Relaxed surfaces of PbY2Ca2B2O10 (P21/c)

Miller indices refer to the conventional cell with roughly a = 6.3 Å, b = 10.3 Å, c = 6.9 Å, beta = 104.0°. A slab's termination, or an adsorbate's site, needn't be the most stable one. Unless it was free, the lattice is the bulk crystal's, which may come from another functional.

A (102) slab (20 B, 20 Ca, 100 O, 10 Pb and 20 Y atoms), relaxed in r2SCAN:
170
Lattice="10.5032 0 0 0 15.5206 0 0 0 27.9855" pbc="T T F"
O 6.962 2.97 8.135
O 10.234 5.073 8.149
O 6.564 7.053 8.15
O 8.793 10.73 8.135
O 5.521 12.833 8.149
O 9.191 14.813 8.15
O 0.415 0.871 8.308
O 4.836 8.631 8.308
Y 8.524 1.437 8.54
Y 7.231 9.198 8.54
B 5.286 7.362 8.575
B 10.469 15.123 8.575
O 3.677 3.506 8.81
Ca 1.101 6.597 8.827
O 1.574 11.266 8.81
Ca 4.151 14.358 8.827
Pb 5.176 2.1 8.927
Pb 0.076 9.86 8.927
O 6.31 0.331 9.005
O 9.445 8.091 9.005
B 9.637 4.434 9.148
B 6.118 12.194 9.148
Ca 6.69 5.013 9.182
Ca 9.065 12.773 9.182
Y 1.666 2.481 9.306
Y 3.586 10.241 9.306
O 9.871 3.078 9.404
O 5.884 10.838 9.404
O 4.66 6.512 9.485
O 0.592 14.272 9.485
O 3.412 0.897 9.578
O 1.84 8.658 9.578
O 8.777 5.034 10.097
O 6.978 12.794 10.097
O 1.776 4.683 10.222
O 3.475 12.443 10.222
O 8.629 0.964 10.672
O 5.79 3.283 10.728
O 7.126 8.725 10.672
O 9.965 11.043 10.728
Ca 3.939 4.738 11.021
Y 8.764 7.144 11.001
Ca 1.313 12.498 11.021
Y 6.991 14.905 11.001
O 0.564 6.515 11.095
O 4.688 14.275 11.095
B 0.963 5.193 11.189
B 4.288 12.953 11.189
O 1.281 1.64 11.308
O 3.971 9.4 11.308
Pb 5.284 7.724 11.434
Pb 10.471 15.484 11.434
O 6.605 6.085 11.508
O 9.15 13.846 11.508
Ca 9.176 3.029 11.725
Ca 6.579 10.79 11.725
Y 3.427 0.581 11.843
B 6.191 2.497 11.787
Y 1.825 8.342 11.843
B 9.564 10.258 11.787
O 5.74 1.204 11.91
O 10.015 8.964 11.91
O 0.534 4.424 12.232
O 3.501 6.777 12.187
O 4.718 12.185 12.232
O 1.75 14.537 12.187
O 3.392 2.741 12.71
O 7.05 2.998 12.735
O 1.86 10.501 12.71
O 8.705 10.758 12.735
O 9.891 1.232 13.245
O 8.728 6.74 13.207
O 5.864 8.992 13.245
O 7.027 14.5 13.207
O 4.697 4.56 13.509
O 0.554 12.32 13.509
Y 7.037 5.175 13.583
Y 8.718 12.935 13.583
Ca 1.269 2.699 13.725
B 4.239 3.27 13.653
Ca 3.982 10.459 13.725
B 1.012 11.03 13.653
O 1.368 7.388 13.874
O 3.884 15.148 13.874
Pb 0 5.754 13.993
Pb 5.252 13.515 13.993
O 9.136 4.12 14.112
O 6.619 11.881 14.112
B 9.491 0.479 14.332
Ca 6.521 1.049 14.26
B 6.264 8.239 14.332
Ca 9.234 8.809 14.26
Y 3.466 6.334 14.403
Y 1.785 14.094 14.403
O 5.806 6.949 14.476
O 9.949 14.709 14.476
O 4.64 2.516 14.74
O 0.612 10.277 14.74
O 1.775 4.769 14.778
O 3.476 12.529 14.778
O 1.799 0.75 15.25
O 8.643 1.007 15.275
O 3.453 8.51 15.25
O 7.111 8.768 15.275
O 7.002 4.731 15.798
O 9.969 7.084 15.753
O 8.753 12.492 15.798
O 5.786 14.844 15.753
O 0.488 2.544 16.076
Y 8.678 3.167 16.143
O 4.764 10.305 16.076
Y 7.076 10.927 16.143
B 0.939 1.251 16.198
B 4.312 9.011 16.198
Ca 3.924 0.719 16.26
Ca 1.327 8.479 16.26
O 3.898 5.423 16.477
O 1.354 13.184 16.477
Pb 5.219 3.785 16.551
Pb 0.032 11.545 16.551
O 6.533 2.108 16.678
O 9.222 9.869 16.678
B 9.54 6.316 16.797
B 6.215 14.076 16.797
O 9.939 4.993 16.891
O 5.816 12.754 16.891
Y 1.739 4.364 16.984
Ca 6.565 6.771 16.964
Y 3.513 12.124 16.984
Ca 9.19 14.531 16.964
O 0.539 0.465 17.258
O 3.377 2.784 17.314
O 4.713 8.225 17.258
O 1.874 10.544 17.314
O 8.727 6.826 17.764
O 7.028 14.586 17.764
O 1.726 6.475 17.889
O 3.525 14.235 17.889
O 8.664 2.851 18.407
O 7.091 10.611 18.407
O 5.843 4.996 18.5
O 9.911 12.757 18.5
O 4.619 0.67 18.582
O 0.632 8.431 18.582
Y 6.917 1.268 18.68
Y 8.838 9.028 18.68
Ca 3.813 6.496 18.803
B 0.866 7.075 18.838
Ca 1.438 14.256 18.803
B 4.385 14.835 18.838
O 1.058 3.417 18.98
O 4.193 11.178 18.98
Pb 10.427 1.648 19.059
Pb 5.328 9.408 19.059
O 8.929 0.242 19.176
Ca 9.403 4.911 19.158
O 6.826 8.003 19.176
Ca 6.352 12.672 19.158
Y 3.272 2.311 19.445
B 5.217 4.146 19.411
Y 1.98 10.071 19.445
B 0.034 11.907 19.411
O 5.667 2.877 19.678
O 10.088 10.637 19.678
O 3.939 4.456 19.836
O 0.27 6.436 19.837
O 1.312 12.216 19.836
O 4.982 14.196 19.837
O 1.71 0.778 19.85
O 3.542 8.539 19.85
